Relaxed crystal structures

LiCdGaS3 (Cm), relaxed in HSE06:
{"group": "Cm", "cell": {"a": 13.127, "b": 3.87, "c": 5.687, "beta": 115.61}, "sites": [["Li", "2a", 0, 0, 0], ["Cd", "2a", 0.332, 0, 0.319], ["Ga", "2a", 0.6595, 0, 0.6333], ["S", "2a", 0.158, 0, 0.8709], ["S", "2a", 0.5077, 0, 0.2493], ["S", "2a", 0.8251, 0, 0.5982]]}
